Relaxed crystal structures

K2SrCd2O4 (C2/m), relaxed in r2SCAN:
{"group": "C2/m", "cell": {"a": 12.586, "b": 3.728, "c": 8.994, "beta": 127.25}, "sites": [["K", "4i", 0.184, 0, 0.7933], ["Sr", "2a", 0, 0, 0], ["Cd", "4i", 0.3736, 0, 0.6235], ["O", "4i", 0.2194, 0, 0.3294], ["O", "4i", 0.4344, 0, 0.1234]]}
